Relaxed structures from a DFT study of cyclo[C(CH2CH3)CH2CH2CHCH] adsorbed on Ir(111)

They can include metastable forms and reference structures, such as a clean host or a free molecule. Learned potentials proposed many of the starting structures, and made any amorphous part.

A slab (C7H11Ir96), relaxed in rev-vdW-DF2 with the first 64 atoms held:
114
Lattice="10.9144 0 0 -5.4572 9.4522 0 0 0 30" pbc="T T F"
Ir 1.364 0.788 6
Ir 4.093 0.788 6
Ir 6.822 0.788 6
Ir 9.55 0.788 6
Ir 0 3.151 6
Ir 2.729 3.151 6
Ir 5.457 3.151 6
Ir 8.186 3.151 6
Ir -1.364 5.514 6
Ir 1.364 5.514 6
Ir 4.093 5.514 6
Ir 6.822 5.514 6
Ir -2.729 7.877 6
Ir 0 7.877 6
Ir 2.729 7.877 6
Ir 5.457 7.877 6
Ir 0 0 8.228
Ir 2.729 0 8.228
Ir 5.457 0 8.228
Ir 8.186 0 8.228
Ir -1.364 2.363 8.228
Ir 1.364 2.363 8.228
Ir 4.093 2.363 8.228
Ir 6.822 2.363 8.228
Ir -2.729 4.726 8.228
Ir 0 4.726 8.228
Ir 2.729 4.726 8.228
Ir 5.457 4.726 8.228
Ir -4.093 7.089 8.228
Ir -1.364 7.089 8.228
Ir 1.364 7.089 8.228
Ir 4.093 7.089 8.228
Ir 0 1.575 10.456
Ir 2.729 1.575 10.456
Ir 5.457 1.575 10.456
Ir 8.186 1.575 10.456
Ir -1.364 3.938 10.456
Ir 1.364 3.938 10.456
Ir 4.093 3.938 10.456
Ir 6.822 3.938 10.456
Ir -2.729 6.301 10.456
Ir 0 6.301 10.456
Ir 2.729 6.301 10.456
Ir 5.457 6.301 10.456
Ir -4.093 8.665 10.456
Ir -1.364 8.665 10.456
Ir 1.364 8.665 10.456
Ir 4.093 8.665 10.456
Ir 1.364 0.788 12.684
Ir 4.093 0.788 12.684
Ir 6.822 0.788 12.684
Ir 9.55 0.788 12.684
Ir 0 3.151 12.684
Ir 2.729 3.151 12.684
Ir 5.457 3.151 12.684
Ir 8.186 3.151 12.684
Ir -1.364 5.514 12.684
Ir 1.364 5.514 12.684
Ir 4.093 5.514 12.684
Ir 6.822 5.514 12.684
Ir -2.729 7.877 12.684
Ir 0 7.877 12.684
Ir 2.729 7.877 12.684
Ir 5.457 7.877 12.684
Ir 2.73 0.004 14.89
Ir -1.353 2.363 14.894
Ir 1.377 2.377 14.906
Ir 4.092 2.377 14.907
Ir 6.821 2.362 14.895
Ir -2.725 4.721 14.904
Ir 0.02 4.722 14.907
Ir 2.736 4.728 14.935
Ir 5.445 4.718 14.907
Ir -1.355 7.078 14.905
Ir 1.379 7.073 14.911
Ir 4.081 7.069 14.915
Ir 6.813 7.077 14.897
Ir -5.455 9.447 14.901
Ir 0.003 9.447 14.905
Ir 2.734 9.444 14.894
Ir 2.734 1.532 17.059
Ir 0.004 1.567 17.084
Ir 5.478 1.558 17.075
Ir 8.202 1.573 17.076
Ir -1.357 3.921 17.08
Ir 6.843 3.928 17.078
Ir -2.736 6.294 17.08
Ir -0.023 6.304 17.073
Ir 5.474 6.298 17.069
Ir -4.088 8.65 17.078
Ir -1.369 8.658 17.076
Ir 1.375 8.681 17.076
Ir 4.109 8.668 17.079
Ir 1.38 3.93 17.189
Ir 4.124 3.901 17.17
Ir 2.71 6.325 17.218
C 2.18 4.354 19.147
C 3.572 3.794 19.229
C 2.342 5.852 19.312
H 0.217 6.347 19.263
H 1.461 8.602 19.33
H 3.613 2.737 19.529
H 1.415 3.877 19.791
H 5.439 4.835 19.789
H 4.222 6.92 19.805
C 1.117 6.523 19.919
C 4.397 4.727 20.12
C 3.623 6.064 20.15
C 1.223 8.001 20.241
H 0.279 8.395 20.642
H 0.868 5.967 20.848
H 2.031 8.21 20.958
H 4.436 4.29 21.135
H 3.322 6.296 21.189

A slab (C7H11Ir96), relaxed in rev-vdW-DF2 with the first 64 atoms held:
114
Lattice="10.9144 0 0 -5.4572 9.4522 0 0 0 30" pbc="T T F"
Ir 1.364 0.788 6
Ir 4.093 0.788 6
Ir 6.822 0.788 6
Ir 9.55 0.788 6
Ir 0 3.151 6
Ir 2.729 3.151 6
Ir 5.457 3.151 6
Ir 8.186 3.151 6
Ir -1.364 5.514 6
Ir 1.364 5.514 6
Ir 4.093 5.514 6
Ir 6.822 5.514 6
Ir -2.729 7.877 6
Ir 0 7.877 6
Ir 2.729 7.877 6
Ir 5.457 7.877 6
Ir 0 0 8.228
Ir 2.729 0 8.228
Ir 5.457 0 8.228
Ir 8.186 0 8.228
Ir -1.364 2.363 8.228
Ir 1.364 2.363 8.228
Ir 4.093 2.363 8.228
Ir 6.822 2.363 8.228
Ir -2.729 4.726 8.228
Ir 0 4.726 8.228
Ir 2.729 4.726 8.228
Ir 5.457 4.726 8.228
Ir -4.093 7.089 8.228
Ir -1.364 7.089 8.228
Ir 1.364 7.089 8.228
Ir 4.093 7.089 8.228
Ir 0 1.575 10.456
Ir 2.729 1.575 10.456
Ir 5.457 1.575 10.456
Ir 8.186 1.575 10.456
Ir -1.364 3.938 10.456
Ir 1.364 3.938 10.456
Ir 4.093 3.938 10.456
Ir 6.822 3.938 10.456
Ir -2.729 6.301 10.456
Ir 0 6.301 10.456
Ir 2.729 6.301 10.456
Ir 5.457 6.301 10.456
Ir -4.093 8.665 10.456
Ir -1.364 8.665 10.456
Ir 1.364 8.665 10.456
Ir 4.093 8.665 10.456
Ir 1.364 0.788 12.684
Ir 4.093 0.788 12.684
Ir 6.822 0.788 12.684
Ir 9.55 0.788 12.684
Ir 0 3.151 12.684
Ir 2.729 3.151 12.684
Ir 5.457 3.151 12.684
Ir 8.186 3.151 12.684
Ir -1.364 5.514 12.684
Ir 1.364 5.514 12.684
Ir 4.093 5.514 12.684
Ir 6.822 5.514 12.684
Ir -2.729 7.877 12.684
Ir 0 7.877 12.684
Ir 2.729 7.877 12.684
Ir 5.457 7.877 12.684
Ir -1.357 2.387 14.922
Ir 1.365 2.366 14.896
Ir 4.095 2.359 14.893
Ir 6.828 2.365 14.895
Ir -2.721 4.734 14.904
Ir -0.001 4.736 14.902
Ir 2.727 4.727 14.892
Ir 5.462 4.729 14.892
Ir -4.058 7.071 14.944
Ir -1.361 7.069 14.926
Ir 1.35 7.078 14.915
Ir 4.098 7.089 14.899
Ir -5.451 9.448 14.901
Ir -2.72 9.439 14.903
Ir 0.001 9.443 14.894
Ir 2.732 9.447 14.886
Ir 0.012 1.565 17.08
Ir 2.732 1.578 17.082
Ir 5.465 1.57 17.079
Ir 8.188 1.556 17.078
Ir -1.357 3.892 17.098
Ir 1.393 3.924 17.075
Ir 4.092 3.926 17.074
Ir 6.799 3.906 17.064
Ir 2.745 6.291 17.076
Ir 5.432 6.297 17.077
Ir -4.09 8.677 17.085
Ir -1.365 8.697 17.07
Ir 1.39 8.671 17.066
Ir 4.095 8.665 17.076
Ir 0.039 6.33 17.163
Ir -2.782 6.286 17.293
C -1.551 5.433 19.086
H -1.452 4.328 19.226
H -0.827 8.481 19.174
C -0.377 6.309 19.251
H 5.292 6.401 19.416
H 6.826 4.356 19.472
C -2.791 6.089 19.464
H 0.488 5.852 19.745
C -0.908 7.608 19.878
H -3.035 8.214 20.015
C 7.024 5.257 20.096
C -2.386 7.35 20.229
C 5.723 5.998 20.36
H -0.306 7.918 20.746
H 4.967 5.331 20.796
H 5.869 6.858 21.031
H 7.424 4.873 21.056
H -2.486 7.125 21.308

A slab (C7H11Ir96), relaxed in rev-vdW-DF2 with the first 64 atoms held:
114
Lattice="10.9144 0 0 -5.4572 9.4522 0 0 0 30" pbc="T T F"
Ir 1.364 0.788 6
Ir 4.093 0.788 6
Ir 6.822 0.788 6
Ir 9.55 0.788 6
Ir 0 3.151 6
Ir 2.729 3.151 6
Ir 5.457 3.151 6
Ir 8.186 3.151 6
Ir -1.364 5.514 6
Ir 1.364 5.514 6
Ir 4.093 5.514 6
Ir 6.822 5.514 6
Ir -2.729 7.877 6
Ir 0 7.877 6
Ir 2.729 7.877 6
Ir 5.457 7.877 6
Ir 0 0 8.228
Ir 2.729 0 8.228
Ir 5.457 0 8.228
Ir 8.186 0 8.228
Ir -1.364 2.363 8.228
Ir 1.364 2.363 8.228
Ir 4.093 2.363 8.228
Ir 6.822 2.363 8.228
Ir -2.729 4.726 8.228
Ir 0 4.726 8.228
Ir 2.729 4.726 8.228
Ir 5.457 4.726 8.228
Ir -4.093 7.089 8.228
Ir -1.364 7.089 8.228
Ir 1.364 7.089 8.228
Ir 4.093 7.089 8.228
Ir 0 1.575 10.456
Ir 2.729 1.575 10.456
Ir 5.457 1.575 10.456
Ir 8.186 1.575 10.456
Ir -1.364 3.938 10.456
Ir 1.364 3.938 10.456
Ir 4.093 3.938 10.456
Ir 6.822 3.938 10.456
Ir -2.729 6.301 10.456
Ir 0 6.301 10.456
Ir 2.729 6.301 10.456
Ir 5.457 6.301 10.456
Ir -4.093 8.665 10.456
Ir -1.364 8.665 10.456
Ir 1.364 8.665 10.456
Ir 4.093 8.665 10.456
Ir 1.364 0.788 12.684
Ir 4.093 0.788 12.684
Ir 6.822 0.788 12.684
Ir 9.55 0.788 12.684
Ir 0 3.151 12.684
Ir 2.729 3.151 12.684
Ir 5.457 3.151 12.684
Ir 8.186 3.151 12.684
Ir -1.364 5.514 12.684
Ir 1.364 5.514 12.684
Ir 4.093 5.514 12.684
Ir 6.822 5.514 12.684
Ir -2.729 7.877 12.684
Ir 0 7.877 12.684
Ir 2.729 7.877 12.684
Ir 5.457 7.877 12.684
Ir 2.736 0.036 14.943
Ir 5.454 0.001 14.894
Ir -1.358 2.361 14.896
Ir 1.377 2.359 14.899
Ir 4.086 2.366 14.929
Ir 6.816 2.358 14.906
Ir 0.017 4.715 14.913
Ir 2.744 4.711 14.906
Ir 5.449 4.713 14.918
Ir 8.184 4.724 14.893
Ir -4.088 7.087 14.898
Ir -1.365 7.092 14.895
Ir 1.368 7.082 14.894
Ir 4.099 7.08 14.894
Ir 2.733 9.449 14.897
Ir -5.444 9.451 14.895
Ir 5.509 1.546 17.073
Ir -0.006 1.552 17.071
Ir 8.213 1.566 17.081
Ir -1.366 3.932 17.08
Ir 1.335 3.94 17.068
Ir 6.848 3.933 17.077
Ir -2.719 6.291 17.078
Ir 0.012 6.292 17.079
Ir 2.736 6.316 17.07
Ir 5.471 6.306 17.082
Ir -4.096 8.644 17.076
Ir -1.345 8.626 17.072
Ir 1.382 8.645 17.077
Ir 4.105 8.653 17.078
Ir 4.123 3.957 17.177
Ir 2.756 1.548 17.3
H 5.263 1.192 19.094
C 2.6 2.806 19.204
C 3.719 3.784 19.267
H 1.567 3.094 19.446
C 3.079 1.462 19.462
H 3.432 4.784 19.615
H 1.224 0.41 19.744
C 4.55 1.593 19.881
H 5.816 3.411 19.895
C 4.788 3.089 20.115
H -2.79 8.897 20.071
C 2.227 0.448 20.2
H 4.788 0.963 20.753
H 4.582 3.326 21.177
C 2.091 0.779 21.694
H 1.616 1.762 21.837
H 1.467 0.025 22.194
H 3.066 0.797 22.203

A slab (C7H11Ir96), relaxed in rev-vdW-DF2 with the first 64 atoms held:
114
Lattice="10.9144 0 0 -5.4572 9.4522 0 0 0 30" pbc="T T F"
Ir 1.364 0.788 6
Ir 4.093 0.788 6
Ir 6.822 0.788 6
Ir 9.55 0.788 6
Ir 0 3.151 6
Ir 2.729 3.151 6
Ir 5.457 3.151 6
Ir 8.186 3.151 6
Ir -1.364 5.514 6
Ir 1.364 5.514 6
Ir 4.093 5.514 6
Ir 6.822 5.514 6
Ir -2.729 7.877 6
Ir 0 7.877 6
Ir 2.729 7.877 6
Ir 5.457 7.877 6
Ir 0 0 8.228
Ir 2.729 0 8.228
Ir 5.457 0 8.228
Ir 8.186 0 8.228
Ir -1.364 2.363 8.228
Ir 1.364 2.363 8.228
Ir 4.093 2.363 8.228
Ir 6.822 2.363 8.228
Ir -2.729 4.726 8.228
Ir 0 4.726 8.228
Ir 2.729 4.726 8.228
Ir 5.457 4.726 8.228
Ir -4.093 7.089 8.228
Ir -1.364 7.089 8.228
Ir 1.364 7.089 8.228
Ir 4.093 7.089 8.228
Ir 0 1.575 10.456
Ir 2.729 1.575 10.456
Ir 5.457 1.575 10.456
Ir 8.186 1.575 10.456
Ir -1.364 3.938 10.456
Ir 1.364 3.938 10.456
Ir 4.093 3.938 10.456
Ir 6.822 3.938 10.456
Ir -2.729 6.301 10.456
Ir 0 6.301 10.456
Ir 2.729 6.301 10.456
Ir 5.457 6.301 10.456
Ir -4.093 8.665 10.456
Ir -1.364 8.665 10.456
Ir 1.364 8.665 10.456
Ir 4.093 8.665 10.456
Ir 1.364 0.788 12.684
Ir 4.093 0.788 12.684
Ir 6.822 0.788 12.684
Ir 9.55 0.788 12.684
Ir 0 3.151 12.684
Ir 2.729 3.151 12.684
Ir 5.457 3.151 12.684
Ir 8.186 3.151 12.684
Ir -1.364 5.514 12.684
Ir 1.364 5.514 12.684
Ir 4.093 5.514 12.684
Ir 6.822 5.514 12.684
Ir -2.729 7.877 12.684
Ir 0 7.877 12.684
Ir 2.729 7.877 12.684
Ir 5.457 7.877 12.684
Ir 5.465 -0.001 14.933
Ir 4.106 2.348 14.911
Ir 6.816 2.345 14.912
Ir 1.37 2.355 14.896
Ir 9.543 2.353 14.896
Ir -2.726 4.723 14.902
Ir 0.001 4.734 14.901
Ir 2.731 4.723 14.903
Ir 5.462 4.717 14.894
Ir -4.083 7.091 14.897
Ir -1.349 7.101 14.912
Ir 1.367 7.104 14.907
Ir 4.095 7.089 14.893
Ir -5.455 9.448 14.903
Ir -2.709 9.448 14.904
Ir 2.714 9.441 14.912
Ir -0.002 1.568 17.079
Ir 2.702 1.58 17.061
Ir 8.206 1.57 17.068
Ir -1.362 3.92 17.081
Ir 1.371 3.923 17.075
Ir 4.101 3.95 17.076
Ir 6.835 3.943 17.079
Ir -2.73 6.295 17.084
Ir 0.007 6.261 17.071
Ir 2.761 6.281 17.073
Ir 5.472 6.295 17.078
Ir -4.085 8.653 17.082
Ir 4.113 8.652 17.078
Ir 5.449 1.602 17.174
Ir 1.385 8.62 17.207
Ir -1.355 8.668 17.19
C 5.09 1.172 19.239
H 0.242 6.441 19.186
C -0.57 9.138 19.15
C 0.809 8.538 19.303
H 4.194 1.733 19.539
H 8.119 0.245 19.641
H 1.869 6.725 19.828
H -1.375 8.712 19.776
H 6.88 2.304 19.876
C 0.84 7.123 19.863
C 7.124 0.103 20.091
C 6.301 1.409 20.145
H 1.851 9.172 21.109
H 5.924 1.571 21.172
C 0.245 6.954 21.265
H -0.817 7.237 21.292
H 0.319 5.903 21.578
H 0.781 7.564 22.007

A slab (C7H11Ir96), relaxed in rev-vdW-DF2 with the first 64 atoms held:
114
Lattice="10.9144 0 0 -5.4572 9.4522 0 0 0 30" pbc="T T F"
Ir 1.364 0.788 6
Ir 4.093 0.788 6
Ir 6.822 0.788 6
Ir 9.55 0.788 6
Ir 0 3.151 6
Ir 2.729 3.151 6
Ir 5.457 3.151 6
Ir 8.186 3.151 6
Ir -1.364 5.514 6
Ir 1.364 5.514 6
Ir 4.093 5.514 6
Ir 6.822 5.514 6
Ir -2.729 7.877 6
Ir 0 7.877 6
Ir 2.729 7.877 6
Ir 5.457 7.877 6
Ir 0 0 8.228
Ir 2.729 0 8.228
Ir 5.457 0 8.228
Ir 8.186 0 8.228
Ir -1.364 2.363 8.228
Ir 1.364 2.363 8.228
Ir 4.093 2.363 8.228
Ir 6.822 2.363 8.228
Ir -2.729 4.726 8.228
Ir 0 4.726 8.228
Ir 2.729 4.726 8.228
Ir 5.457 4.726 8.228
Ir -4.093 7.089 8.228
Ir -1.364 7.089 8.228
Ir 1.364 7.089 8.228
Ir 4.093 7.089 8.228
Ir 0 1.575 10.456
Ir 2.729 1.575 10.456
Ir 5.457 1.575 10.456
Ir 8.186 1.575 10.456
Ir -1.364 3.938 10.456
Ir 1.364 3.938 10.456
Ir 4.093 3.938 10.456
Ir 6.822 3.938 10.456
Ir -2.729 6.301 10.456
Ir 0 6.301 10.456
Ir 2.729 6.301 10.456
Ir 5.457 6.301 10.456
Ir -4.093 8.665 10.456
Ir -1.364 8.665 10.456
Ir 1.364 8.665 10.456
Ir 4.093 8.665 10.456
Ir 1.364 0.788 12.684
Ir 4.093 0.788 12.684
Ir 6.822 0.788 12.684
Ir 9.55 0.788 12.684
Ir 0 3.151 12.684
Ir 2.729 3.151 12.684
Ir 5.457 3.151 12.684
Ir 8.186 3.151 12.684
Ir -1.364 5.514 12.684
Ir 1.364 5.514 12.684
Ir 4.093 5.514 12.684
Ir 6.822 5.514 12.684
Ir -2.729 7.877 12.684
Ir 0 7.877 12.684
Ir 2.729 7.877 12.684
Ir 5.457 7.877 12.684
Ir 0.007 0.013 14.914
Ir 2.731 0.01 14.902
Ir 8.196 0 14.893
Ir -1.343 2.362 14.913
Ir 1.359 2.363 14.921
Ir 4.091 2.368 14.893
Ir 6.83 2.362 14.9
Ir -2.717 4.72 14.904
Ir 0.023 4.709 14.919
Ir 2.709 4.706 14.933
Ir 5.454 4.725 14.896
Ir -4.094 7.091 14.888
Ir -1.358 7.084 14.898
Ir 1.372 7.08 14.89
Ir 4.096 7.087 14.899
Ir 0.006 9.451 14.896
Ir 2.783 1.544 17.065
Ir 5.483 1.571 17.082
Ir 8.188 1.564 17.077
Ir 4.13 3.939 17.076
Ir 6.825 3.936 17.081
Ir -1.383 3.959 17.068
Ir -2.723 6.306 17.076
Ir 0.016 6.323 17.069
Ir 2.738 6.314 17.075
Ir 5.47 6.301 17.075
Ir -4.071 8.638 17.067
Ir -1.349 8.656 17.079
Ir 1.38 8.662 17.077
Ir 4.096 8.652 17.084
Ir -0.002 1.551 17.172
Ir 1.386 3.933 17.34
H -1.138 4.362 19.124
C 1.509 2.735 19.234
C 0.389 1.754 19.266
H 2.536 2.425 19.463
C 1.04 4.071 19.522
H 0.676 0.756 19.621
H 3.867 4.465 19.589
H 1.84 6.067 19.729
H 9.197 2.13 19.867
C -0.442 3.943 19.909
C -0.691 2.44 20.108
C 1.881 5.1 20.264
C 3.331 4.707 20.527
H -0.682 4.548 20.798
H 3.877 5.539 20.995
H -0.504 2.18 21.168
H 3.4 3.832 21.192
H 1.381 5.286 21.233
